Relaxed structures: R-3m Sr2NBr(0001) on P63mc ZnO(0001)A

6 cells of Sr2NBr(0001) on 8 of ZnO(0001)A, with [1-100] along [11-20]; the film is strained by −4.9% and −4.9% in the plane and +3.2% along its normal. The learned potential PET-MAD placed the film on the substrate, for up to three pairs of terminations. DFT then relaxed up to 6 Å on each side of the interface, with the rest of the substrate held and the rest of the film rigid, and the same atoms of each slab alone.

The interface (18 Br, 18 N, 72 O, 36 Sr and 72 Zn atoms), relaxed in r2SCAN+rVV10:
216
Lattice="6.4641 0 0 0 11.1961 0 0 0 60.48" pbc="T T F"
O 1.612 0.902 7.525
O 6.432 3.749 7.531
O 3.259 3.75 7.529
O 4.845 6.5 7.525
O 0.027 9.348 7.529
O 3.2 9.347 7.531
Zn 4.846 4.667 8.034
Zn 1.614 10.265 8.034
Zn 0.236 2.005 8.107
Zn 2.99 2.005 8.103
Zn 1.613 4.393 8.097
Zn 3.468 7.602 8.107
Zn 6.222 7.603 8.103
Zn 4.845 9.991 8.097
O 3.242 1.861 10.043
O 6.452 1.861 10.047
O 1.615 4.678 10.04
O 0.01 7.459 10.043
O 3.22 7.459 10.047
O 4.848 10.276 10.04
O 4.847 4.666 10.083
O 1.615 10.264 10.083
Zn 1.615 0.912 10.683
Zn 4.846 0.931 10.686
Zn 3.249 3.742 10.681
Zn 6.445 3.743 10.681
Zn 1.614 6.529 10.686
Zn 4.847 6.51 10.683
Zn 0.017 9.341 10.681
Zn 3.213 9.341 10.681
O 1.616 0.933 12.652
O 4.848 0.933 12.652
O 0 3.732 12.652
O 3.232 3.732 12.652
O 1.616 6.531 12.652
O 4.848 6.531 12.652
O 0 9.33 12.652
O 3.232 9.33 12.652
Zn 0 1.866 13.278
Zn 3.232 1.866 13.278
Zn 1.616 4.665 13.278
Zn 4.848 4.665 13.278
Zn 0 7.464 13.278
Zn 3.232 7.464 13.278
Zn 1.616 10.263 13.278
Zn 4.848 10.263 13.278
O 0 1.866 15.253
O 3.232 1.866 15.253
O 1.616 4.665 15.253
O 4.848 4.665 15.253
O 0 7.464 15.253
O 3.232 7.464 15.253
O 1.616 10.263 15.253
O 4.848 10.263 15.253
Zn 1.616 0.933 15.879
Zn 4.848 0.933 15.879
Zn 0 3.732 15.879
Zn 3.232 3.732 15.879
Zn 1.616 6.531 15.879
Zn 4.848 6.531 15.879
Zn 0 9.33 15.879
Zn 3.232 9.33 15.879
O 1.616 0.933 17.854
O 4.848 0.933 17.854
O 0 3.732 17.854
O 3.232 3.732 17.854
O 1.616 6.531 17.854
O 4.848 6.531 17.854
O 0 9.33 17.854
O 3.232 9.33 17.854
Zn 0 1.866 18.479
Zn 3.232 1.866 18.479
Zn 1.616 4.665 18.479
Zn 4.848 4.665 18.479
Zn 0 7.464 18.479
Zn 3.232 7.464 18.479
Zn 1.616 10.263 18.479
Zn 4.848 10.263 18.479
O 0 1.866 20.455
O 3.232 1.866 20.455
O 1.616 4.665 20.455
O 4.848 4.665 20.455
O 0 7.464 20.455
O 3.232 7.464 20.455
O 1.616 10.263 20.455
O 4.848 10.263 20.455
Zn 1.616 0.933 21.08
Zn 4.848 0.933 21.08
Zn 0 3.732 21.08
Zn 3.232 3.732 21.08
Zn 1.616 6.531 21.08
Zn 4.848 6.531 21.08
Zn 0 9.33 21.08
Zn 3.232 9.33 21.08
O 1.616 0.933 23.056
O 4.848 0.933 23.056
O 0 3.732 23.056
O 3.232 3.732 23.056
O 1.616 6.531 23.056
O 4.848 6.531 23.056
O 0 9.33 23.056
O 3.232 9.33 23.056
Zn 0 1.866 23.681
Zn 3.232 1.866 23.681
Zn 1.616 4.665 23.681
Zn 4.848 4.665 23.681
Zn 0 7.464 23.681
Zn 3.232 7.464 23.681
Zn 1.616 10.263 23.681
Zn 4.848 10.263 23.681
O 3.231 1.913 25.635
O 6.461 1.806 25.669
O 1.643 4.679 25.666
O 4.825 4.68 25.67
O 6.462 7.448 25.681
O 3.231 7.473 25.658
O 1.673 10.268 25.694
O 4.786 10.27 25.696
Zn 0.003 3.719 26.105
Zn 6.461 9.357 26.114
Zn 1.671 0.96 26.278
Zn 4.788 0.961 26.283
Zn 3.233 3.725 26.333
Zn 1.645 6.54 26.296
Zn 4.817 6.543 26.298
Zn 3.229 9.264 26.381
O 0.011 3.668 28.068
O 6.46 9.421 28.1
O 1.74 0.994 28.273
O 4.718 0.997 28.282
O 3.243 3.755 28.338
O 1.648 6.551 28.287
O 4.813 6.553 28.296
O 3.229 9.222 28.487
Zn 6.462 1.823 28.612
Zn 0 7.501 28.623
Zn 1.636 10.3 28.618
Zn 4.821 10.301 28.613
Zn 1.593 4.663 28.721
Zn 4.901 4.663 28.692
Zn 3.22 1.98 29.392
Zn 3.221 7.239 29.441
Br 0.01 0.627 30.826
Br 0.058 4.638 30.791
Br 0.019 8.369 30.909
O 3.187 2.406 31.217
O 3.2 6.673 31.231
Sr 4.13 4.547 32.643
Sr 4.247 0.919 32.917
Sr 1.205 2.639 32.869
Sr 1.224 6.457 32.927
Sr 4.248 8.168 32.943
Sr 1.075 10.141 33.15
N 5.374 2.674 34.278
N 2.17 4.537 34.312
N 5.372 6.419 34.316
N 2.154 0.818 34.426
N 5.403 10.147 34.372
N 2.159 8.282 34.458
Sr 6.437 4.539 35.575
Sr 6.452 0.86 35.725
Sr 3.245 2.717 35.695
Sr 3.248 6.369 35.719
Sr 6.45 8.243 35.746
Sr 3.271 10.151 35.755
Br 4.313 0.815 38.087
Br 1.081 2.681 38.087
Br 4.313 4.547 38.087
Br 1.081 6.413 38.087
Br 4.313 8.279 38.087
Br 1.081 10.145 38.087
Sr 2.159 0.815 40.469
Sr 5.391 2.681 40.469
Sr 2.159 4.547 40.469
Sr 5.391 6.413 40.469
Sr 2.159 8.279 40.469
Sr 5.391 10.145 40.469
N 0.004 0.815 41.844
N 3.236 2.681 41.844
N 0.004 4.547 41.844
N 3.236 6.413 41.844
N 0.004 8.279 41.844
N 3.236 10.145 41.844
Sr 4.313 0.815 43.219
Sr 1.081 2.681 43.219
Sr 4.313 4.547 43.219
Sr 1.081 6.413 43.219
Sr 4.313 8.279 43.219
Sr 1.081 10.145 43.219
Br 2.159 0.815 45.601
Br 5.391 2.681 45.601
Br 2.159 4.547 45.601
Br 5.391 6.413 45.601
Br 2.159 8.279 45.601
Br 5.391 10.145 45.601
Sr 6.458 0.816 47.971
Sr 3.248 2.68 47.977
Sr 6.458 4.548 47.971
Sr 3.248 6.412 47.977
Sr 6.458 8.28 47.971
Sr 3.248 10.144 47.977
N 4.295 0.813 49.335
N 1.096 2.681 49.324
N 4.295 4.545 49.335
N 1.096 6.413 49.324
N 4.295 8.277 49.335
N 1.096 10.145 49.324
Sr 2.131 0.813 50.699
Sr 5.433 2.68 50.749
Sr 2.131 4.545 50.699
Sr 5.433 6.412 50.749
Sr 2.131 8.277 50.699
Sr 5.433 10.144 50.749
Br 0.021 0.815 52.93
Br 0.021 4.547 52.93
Br 0.021 8.279 52.93

The strained slab of R-3m Sr2NBr(0001) alone (18 Br, 18 N and 36 Sr atoms), relaxed in r2SCAN+rVV10:
72
Lattice="6.4641 0 0 0 11.1961 0 0 0 35.84" pbc="T T F"
Br 6.459 0.824 6.838
Br 6.459 4.556 6.838
Br 6.459 8.288 6.838
Sr 1.045 2.69 9.02
Sr 1.045 6.422 9.02
Sr 1.045 10.154 9.02
Sr 4.35 0.823 9.066
Sr 4.35 4.555 9.066
Sr 4.35 8.287 9.066
N 2.175 0.824 10.418
N 5.379 2.691 10.428
N 2.175 4.556 10.418
N 5.379 6.423 10.428
N 2.175 8.288 10.418
N 5.379 10.155 10.428
Sr 0.018 0.823 11.794
Sr 3.228 2.689 11.788
Sr 0.018 4.555 11.794
Sr 3.228 6.421 11.788
Sr 0.018 8.287 11.794
Sr 3.228 10.153 11.788
Br 4.316 0.823 14.162
Br 1.084 2.689 14.162
Br 4.316 4.555 14.162
Br 1.084 6.421 14.162
Br 4.316 8.287 14.162
Br 1.084 10.153 14.162
Sr 2.161 0.823 16.545
Sr 5.393 2.689 16.545
Sr 2.161 4.555 16.545
Sr 5.393 6.421 16.545
Sr 2.161 8.287 16.545
Sr 5.393 10.153 16.545
N 0.007 0.823 17.92
N 3.239 2.689 17.92
N 0.007 4.555 17.92
N 3.239 6.421 17.92
N 0.007 8.287 17.92
N 3.239 10.153 17.92
Sr 4.316 0.823 19.294
Sr 1.084 2.689 19.294
Sr 4.316 4.555 19.294
Sr 1.084 6.421 19.294
Sr 4.316 8.287 19.294
Sr 1.084 10.153 19.294
Br 2.161 0.823 21.677
Br 5.393 2.689 21.677
Br 2.161 4.555 21.677
Br 5.393 6.421 21.677
Br 2.161 8.287 21.677
Br 5.393 10.153 21.677
Sr 6.461 0.824 24.047
Sr 6.461 4.556 24.047
Sr 6.461 8.288 24.047
Sr 3.251 2.689 24.052
Sr 3.251 6.421 24.052
Sr 3.251 10.153 24.052
N 4.298 0.821 25.411
N 1.098 2.69 25.399
N 4.298 4.553 25.411
N 1.098 6.422 25.399
N 4.298 8.285 25.411
N 1.098 10.154 25.399
Sr 2.133 0.822 26.775
Sr 5.436 2.689 26.825
Sr 2.133 4.554 26.775
Sr 5.436 6.421 26.825
Sr 2.133 8.286 26.775
Sr 5.436 10.153 26.825
Br 0.024 0.824 29.006
Br 0.024 4.556 29.006
Br 0.024 8.288 29.006

The interface (18 Br, 18 N, 72 O, 36 Sr and 72 Zn atoms), relaxed in r2SCAN+rVV10:
216
Lattice="6.4641 0 0 0 11.1961 0 0 0 60.48" pbc="T T F"
Zn 4.85 2.807 6.763
Zn 1.618 8.405 6.763
O 4.848 1.047 7.591
O 3.324 3.684 7.597
O 6.367 3.687 7.597
O 1.616 6.645 7.591
O 0.092 9.282 7.597
O 3.135 9.285 7.597
O 1.618 0.937 7.676
O 4.85 6.535 7.676
Zn 1.617 4.67 7.997
Zn 4.849 10.268 7.997
Zn 0.111 1.802 8.366
Zn 3.121 1.805 8.368
Zn 4.845 4.796 8.375
Zn 3.343 7.4 8.366
Zn 6.353 7.403 8.368
Zn 1.613 10.394 8.375
O 1.618 4.664 10.07
O 4.85 10.262 10.07
O 3.228 1.867 10.317
O 6.459 1.868 10.311
O 4.848 4.662 10.317
O 3.226 7.466 10.311
O 6.46 7.465 10.317
O 1.615 10.26 10.317
Zn 1.614 0.933 10.906
Zn 4.846 0.889 10.862
Zn 0.039 3.752 10.864
Zn 3.193 3.751 10.866
Zn 1.614 6.487 10.862
Zn 4.846 6.531 10.906
Zn 6.425 9.35 10.866
Zn 3.271 9.35 10.864
O 1.616 0.933 12.848
O 4.848 0.933 12.848
O 0 3.732 12.848
O 3.232 3.732 12.848
O 1.616 6.531 12.848
O 4.848 6.531 12.848
O 0 9.33 12.848
O 3.232 9.33 12.848
Zn 0 1.866 13.474
Zn 3.232 1.866 13.474
Zn 1.616 4.665 13.474
Zn 4.848 4.665 13.474
Zn 0 7.464 13.474
Zn 3.232 7.464 13.474
Zn 1.616 10.263 13.474
Zn 4.848 10.263 13.474
O 0 1.866 15.449
O 3.232 1.866 15.449
O 1.616 4.665 15.449
O 4.848 4.665 15.449
O 0 7.464 15.449
O 3.232 7.464 15.449
O 1.616 10.263 15.449
O 4.848 10.263 15.449
Zn 1.616 0.933 16.075
Zn 4.848 0.933 16.075
Zn 0 3.732 16.075
Zn 3.232 3.732 16.075
Zn 1.616 6.531 16.075
Zn 4.848 6.531 16.075
Zn 0 9.33 16.075
Zn 3.232 9.33 16.075
O 1.616 0.933 18.05
O 4.848 0.933 18.05
O 0 3.732 18.05
O 3.232 3.732 18.05
O 1.616 6.531 18.05
O 4.848 6.531 18.05
O 0 9.33 18.05
O 3.232 9.33 18.05
Zn 0 1.866 18.676
Zn 3.232 1.866 18.676
Zn 1.616 4.665 18.676
Zn 4.848 4.665 18.676
Zn 0 7.464 18.676
Zn 3.232 7.464 18.676
Zn 1.616 10.263 18.676
Zn 4.848 10.263 18.676
O 0 1.866 20.651
O 3.232 1.866 20.651
O 1.616 4.665 20.651
O 4.848 4.665 20.651
O 0 7.464 20.651
O 3.232 7.464 20.651
O 1.616 10.263 20.651
O 4.848 10.263 20.651
Zn 1.616 0.933 21.277
Zn 4.848 0.933 21.277
Zn 0 3.732 21.277
Zn 3.232 3.732 21.277
Zn 1.616 6.531 21.277
Zn 4.848 6.531 21.277
Zn 0 9.33 21.277
Zn 3.232 9.33 21.277
O 1.616 0.933 23.252
O 4.848 0.933 23.252
O 0 3.732 23.252
O 3.232 3.732 23.252
O 1.616 6.531 23.252
O 4.848 6.531 23.252
O 0 9.33 23.252
O 3.232 9.33 23.252
Zn 0 1.866 23.878
Zn 3.232 1.866 23.878
Zn 1.616 4.665 23.878
Zn 4.848 4.665 23.878
Zn 0 7.464 23.878
Zn 3.232 7.464 23.878
Zn 1.616 10.263 23.878
Zn 4.848 10.263 23.878
O 6.45 1.851 25.843
O 1.619 4.673 25.82
O 4.844 10.258 25.809
O 3.225 1.899 25.858
O 4.862 4.656 25.853
O 0.003 7.471 25.852
O 3.216 7.456 25.869
O 1.641 10.258 25.858
Zn 1.613 0.939 26.396
Zn 4.852 6.526 26.404
Zn 4.831 0.887 26.5
Zn 0.049 3.732 26.513
Zn 3.203 3.791 26.545
Zn 3.289 9.34 26.54
Zn 6.433 9.359 26.5
Zn 1.59 6.483 26.553
O 4.772 0.932 28.431
O 0.035 3.653 28.44
O 0.022 9.381 28.431
O 1.612 0.938 28.475
O 3.285 3.793 28.498
O 4.852 6.528 28.467
O 1.558 6.558 28.507
O 3.246 9.29 28.499
Zn 3.231 1.947 28.689
Zn 3.183 7.433 28.718
Zn 1.654 10.23 28.702
Zn 6.379 1.816 28.777
Zn 4.947 4.625 28.79
Zn 6.454 7.551 28.798
Br 6.001 0.915 31.528
Br 5.854 8.37 31.543
Br 5.781 4.657 31.555
Sr 3.754 0.919 33.724
Sr 0.448 2.794 33.719
Sr 0.437 6.51 33.725
Sr 0.456 10.238 33.719
Sr 3.722 4.655 33.772
Sr 3.739 8.375 33.757
N 1.582 0.917 35.11
N 4.772 2.777 35.112
N 1.56 4.651 35.13
N 4.77 6.518 35.133
N 1.569 8.377 35.121
N 4.776 10.25 35.102
Sr 5.877 0.916 36.476
Sr 2.625 2.775 36.482
Sr 5.869 4.646 36.494
Sr 2.618 6.516 36.495
Sr 5.874 8.383 36.489
Sr 2.63 10.251 36.476
Br 3.71 0.916 38.86
Br 0.478 2.783 38.86
Br 3.71 4.649 38.86
Br 0.478 6.515 38.86
Br 3.71 8.381 38.86
Br 0.478 10.247 38.86
Sr 1.555 0.916 41.242
Sr 4.787 2.783 41.242
Sr 1.555 4.649 41.242
Sr 4.787 6.515 41.242
Sr 1.555 8.381 41.242
Sr 4.787 10.247 41.242
N 5.864 0.916 42.617
N 2.632 2.783 42.617
N 5.864 4.649 42.617
N 2.632 6.515 42.617
N 5.864 8.381 42.617
N 2.632 10.247 42.617
Sr 3.71 0.916 43.991
Sr 0.478 2.783 43.991
Sr 3.71 4.649 43.991
Sr 0.478 6.515 43.991
Sr 3.71 8.381 43.991
Sr 0.478 10.247 43.991
Br 1.555 0.916 46.374
Br 4.787 2.783 46.374
Br 1.555 4.649 46.374
Br 4.787 6.515 46.374
Br 1.555 8.381 46.374
Br 4.787 10.247 46.374
Sr 5.855 0.917 48.744
Sr 2.645 2.782 48.749
Sr 5.855 4.649 48.744
Sr 2.645 6.514 48.749
Sr 5.855 8.381 48.744
Sr 2.645 10.246 48.749
N 3.691 0.914 50.108
N 0.492 2.783 50.097
N 3.691 4.646 50.108
N 0.492 6.515 50.097
N 3.691 8.378 50.108
N 0.492 10.247 50.097
Sr 1.527 0.915 51.472
Sr 4.829 2.782 51.522
Sr 1.527 4.647 51.472
Sr 4.829 6.514 51.522
Sr 1.527 8.379 51.472
Sr 4.829 10.246 51.522
Br 5.882 0.917 53.703
Br 5.882 4.649 53.703
Br 5.882 8.381 53.703
